Relaxed structures from a DFT study of the reaction NH3(g) → NH2* + H* (dissociative adsorption; NH2 goes to the Ga atom and H to the N atom) at two bonded surface atoms (bare Ga and bare N) on clean GaN(10-10)

They can include metastable forms and reference structures, such as a clean host or a free molecule. Learned potentials proposed many of the starting structures, and made any amorphous part.

A slab (Ga48H19N49), relaxed in r2SCAN+rVV10 with the first 48 atoms held:
116
Lattice="12.7076 0 0 0 10.3482 0 0 0 22.5" pbc="T T F"
H 0 4.658 6
H 3.177 4.658 6
H 6.354 4.658 6
H 9.531 4.658 6
H 0 9.832 6
H 3.177 9.832 6
H 6.354 9.832 6
H 9.531 9.832 6
H 0 2.281 6.529
H 3.177 2.281 6.529
H 6.354 2.281 6.529
H 9.531 2.281 6.529
H 0 7.455 6.529
H 3.177 7.455 6.529
H 6.354 7.455 6.529
H 9.531 7.455 6.529
Ga 0 0 7.483
Ga 3.177 0 7.483
Ga 6.354 0 7.483
Ga 9.531 0 7.483
N 0 1.949 7.483
N 3.177 1.949 7.483
N 6.354 1.949 7.483
N 9.531 1.949 7.483
Ga 0 5.174 7.483
Ga 3.177 5.174 7.483
Ga 6.354 5.174 7.483
Ga 9.531 5.174 7.483
N 0 7.123 7.483
N 3.177 7.123 7.483
N 6.354 7.123 7.483
N 9.531 7.123 7.483
Ga 1.589 2.587 8.4
Ga 4.765 2.587 8.4
Ga 7.942 2.587 8.4
Ga 11.119 2.587 8.4
N 1.589 4.536 8.4
N 4.765 4.536 8.4
N 7.942 4.536 8.4
N 11.119 4.536 8.4
Ga 1.589 7.761 8.4
Ga 4.765 7.761 8.4
Ga 7.942 7.761 8.4
Ga 11.119 7.761 8.4
N 1.589 9.71 8.4
N 4.765 9.71 8.4
N 7.942 9.71 8.4
N 11.119 9.71 8.4
N 1.596 1.927 10.222
N 4.766 1.923 10.218
N 7.935 1.927 10.222
N 11.119 1.923 10.219
Ga 1.592 5.129 10.247
Ga 4.765 5.129 10.246
Ga 7.939 5.129 10.247
Ga 11.119 5.132 10.246
N 1.588 7.096 10.22
N 4.765 7.096 10.219
N 7.943 7.096 10.22
N 11.119 7.098 10.221
Ga 1.589 10.313 10.244
Ga 4.765 10.313 10.239
Ga 7.942 10.313 10.244
Ga 11.119 10.307 10.247
Ga 0.003 2.586 11.101
Ga 3.193 2.588 11.131
Ga 6.338 2.588 11.13
Ga 9.528 2.586 11.1
Ga 0.001 7.761 11.104
Ga 3.177 7.753 11.103
Ga 6.354 7.753 11.103
Ga 9.53 7.761 11.105
N 0 4.522 11.164
N 3.179 4.525 11.164
N 6.352 4.525 11.164
N 9.531 4.522 11.164
N 0.002 9.696 11.166
N 3.18 9.691 11.16
N 6.35 9.691 11.161
N 9.528 9.697 11.166
N 3.187 1.912 12.994
N 6.344 1.912 12.994
N 9.535 1.905 12.992
N 12.704 1.905 12.992
N 0.002 7.081 12.997
N 3.179 7.08 12.996
N 6.352 7.08 12.996
N 9.529 7.081 12.997
Ga 0.005 5.132 13.086
Ga 3.201 5.118 13.091
Ga 6.33 5.117 13.091
Ga 9.526 5.132 13.087
Ga 0.001 10.308 13.089
Ga 3.169 10.318 13.057
Ga 6.362 10.318 13.057
Ga 9.53 10.309 13.09
Ga 1.594 2.725 13.608
Ga 7.937 2.725 13.608
Ga 11.119 2.731 13.626
Ga 1.592 7.902 13.629
Ga 4.765 7.896 13.631
Ga 7.939 7.902 13.629
Ga 11.119 7.9 13.631
Ga 4.765 2.674 13.851
N 1.594 4.514 13.889
N 4.765 4.517 13.922
N 7.937 4.514 13.889
N 11.119 4.521 13.893
N 1.595 9.694 13.901
N 4.765 9.697 13.912
N 7.935 9.694 13.901
N 11.119 9.69 13.898
H 4.765 0.631 15.282
N 4.767 1.628 15.609
H 3.95 1.796 16.188
H 5.588 1.793 16.182

A slab (Ga48H19N49), relaxed in r2SCAN+rVV10 with the first 48 atoms held:
116
Lattice="12.7076 0 0 0 10.3482 0 0 0 22.5" pbc="T T F"
H 0 4.658 6
H 3.177 4.658 6
H 6.354 4.658 6
H 9.531 4.658 6
H 0 9.832 6
H 3.177 9.832 6
H 6.354 9.832 6
H 9.531 9.832 6
H 0 2.281 6.529
H 3.177 2.281 6.529
H 6.354 2.281 6.529
H 9.531 2.281 6.529
H 0 7.455 6.529
H 3.177 7.455 6.529
H 6.354 7.455 6.529
H 9.531 7.455 6.529
Ga 0 0 7.483
Ga 3.177 0 7.483
Ga 6.354 0 7.483
Ga 9.531 0 7.483
N 0 1.949 7.483
N 3.177 1.949 7.483
N 6.354 1.949 7.483
N 9.531 1.949 7.483
Ga 0 5.174 7.483
Ga 3.177 5.174 7.483
Ga 6.354 5.174 7.483
Ga 9.531 5.174 7.483
N 0 7.123 7.483
N 3.177 7.123 7.483
N 6.354 7.123 7.483
N 9.531 7.123 7.483
Ga 1.589 2.587 8.4
Ga 4.765 2.587 8.4
Ga 7.942 2.587 8.4
Ga 11.119 2.587 8.4
N 1.589 4.536 8.4
N 4.765 4.536 8.4
N 7.942 4.536 8.4
N 11.119 4.536 8.4
Ga 1.589 7.761 8.4
Ga 4.765 7.761 8.4
Ga 7.942 7.761 8.4
Ga 11.119 7.761 8.4
N 1.589 9.71 8.4
N 4.765 9.71 8.4
N 7.942 9.71 8.4
N 11.119 9.71 8.4
N 1.596 1.927 10.222
N 4.765 1.923 10.218
N 7.935 1.927 10.222
N 11.119 1.923 10.218
Ga 1.592 5.129 10.247
Ga 4.765 5.129 10.246
Ga 7.939 5.129 10.247
Ga 11.119 5.132 10.246
N 1.588 7.096 10.22
N 4.765 7.096 10.218
N 7.943 7.096 10.22
N 11.119 7.098 10.221
Ga 1.589 10.313 10.244
Ga 4.765 10.313 10.24
Ga 7.942 10.313 10.244
Ga 11.119 10.307 10.247
Ga 0.003 2.586 11.1
Ga 3.193 2.588 11.131
Ga 6.338 2.588 11.131
Ga 9.528 2.586 11.1
Ga 0.001 7.761 11.105
Ga 3.177 7.753 11.103
Ga 6.353 7.753 11.103
Ga 9.53 7.761 11.105
N 0 4.522 11.163
N 3.179 4.525 11.164
N 6.352 4.525 11.164
N 9.531 4.522 11.164
N 0.002 9.697 11.167
N 3.18 9.691 11.16
N 6.35 9.691 11.16
N 9.528 9.697 11.166
N 3.187 1.912 12.994
N 6.344 1.912 12.994
N 9.535 1.905 12.992
N 12.704 1.905 12.991
N 0.002 7.081 12.997
N 3.179 7.08 12.996
N 6.352 7.08 12.996
N 9.529 7.081 12.997
Ga 0.005 5.132 13.087
Ga 3.201 5.118 13.091
Ga 6.329 5.118 13.091
Ga 9.526 5.132 13.087
Ga 0.001 10.309 13.09
Ga 3.169 10.318 13.057
Ga 6.361 10.318 13.057
Ga 9.53 10.308 13.09
Ga 1.594 2.725 13.608
Ga 7.938 2.725 13.607
Ga 11.12 2.732 13.626
Ga 1.592 7.902 13.629
Ga 4.765 7.896 13.631
Ga 7.939 7.902 13.629
Ga 11.119 7.9 13.631
Ga 4.766 2.675 13.851
N 1.593 4.514 13.889
N 4.765 4.517 13.922
N 7.937 4.514 13.889
N 11.119 4.522 13.894
N 1.595 9.695 13.9
N 4.765 9.697 13.912
N 7.935 9.695 13.901
N 11.119 9.69 13.898
H 4.765 0.631 15.282
N 4.771 1.629 15.609
H 3.957 1.798 16.192
H 5.595 1.791 16.179
